Relaxed point defects in Ba3Au3Zn2 (Cmcm)

Each is one defect in a periodic cell, named by the atoms that it adds and removes. Nearby atoms may have rearranged, and its site needn't be the most stable one. Unless it was free, the lattice is the bulk crystal's, which may come from another functional.

One Zn vacancy (Au24Ba24Zn15), relaxed in PBEsol:
63
Lattice="-9.5535 0 0 0 11.4311 0 0 22.8621 -15.6536" pbc="T T T"
Au -4.777 24.304 -15.016
Au 0 24.269 -15.044
Au -7.163 30.004 -15.017
Au -2.39 30.004 -15.017
Zn -7.169 25.276 -14.219
Zn -2.384 25.276 -14.219
Zn -4.777 30.979 -14.196
Zn 0 30.995 -14.203
Ba -7.155 21.853 -14.013
Ba -2.399 21.853 -14.013
Ba -4.777 27.576 -14.021
Ba 0 27.581 -13.994
Ba 0 24.204 -11.797
Ba -7.175 18.498 -11.727
Ba -2.378 18.498 -11.727
Au -4.777 20.705 -11.726
Au 0 20.717 -11.735
Ba -4.777 24.22 -11.747
Au -7.164 26.44 -11.746
Au -2.389 26.44 -11.746
Ba -4.777 16.127 -9.484
Ba 0 16.067 -9.391
Ba -7.157 21.848 -9.448
Ba -2.396 21.848 -9.448
Zn -7.147 13.827 -9.307
Zn -2.407 13.827 -9.307
Zn 0 19.534 -9.267
Zn -4.777 19.552 -9.24
Au 0 12.736 -8.642
Au -4.777 12.832 -8.419
Au -7.18 18.577 -8.445
Au -2.374 18.577 -8.445
Au -7.05 15.812 -7.239
Au -2.504 15.812 -7.239
Au 0 21.437 -7.187
Au -4.777 21.513 -7.189
Zn -7.164 20.49 -6.375
Zn -2.389 20.49 -6.375
Zn -4.777 14.687 -6.341
Ba -7.336 12.567 -6.23
Ba -2.217 12.567 -6.23
Ba 0 18.104 -6.211
Ba -4.777 18.179 -6.172
Au -7.161 7.846 -3.913
Au -2.393 7.846 -3.913
Ba 0 10.015 -3.899
Ba -4.777 10.123 -3.949
Au -4.777 13.582 -3.907
Ba -7.195 15.772 -3.906
Ba -2.359 15.772 -3.906
Au 0 13.451 -3.709
Ba -4.777 6.735 -1.639
Ba 0 6.727 -1.614
Ba -7.144 12.43 -1.63
Ba -2.41 12.43 -1.63
Zn -4.777 3.328 -1.467
Zn 0 3.331 -1.364
Zn -7.165 9.024 -1.443
Zn -2.388 9.024 -1.443
Au -7.152 4.304 -0.629
Au -2.402 4.304 -0.629
Au -4.777 9.994 -0.63
Au 0 10.023 -0.609
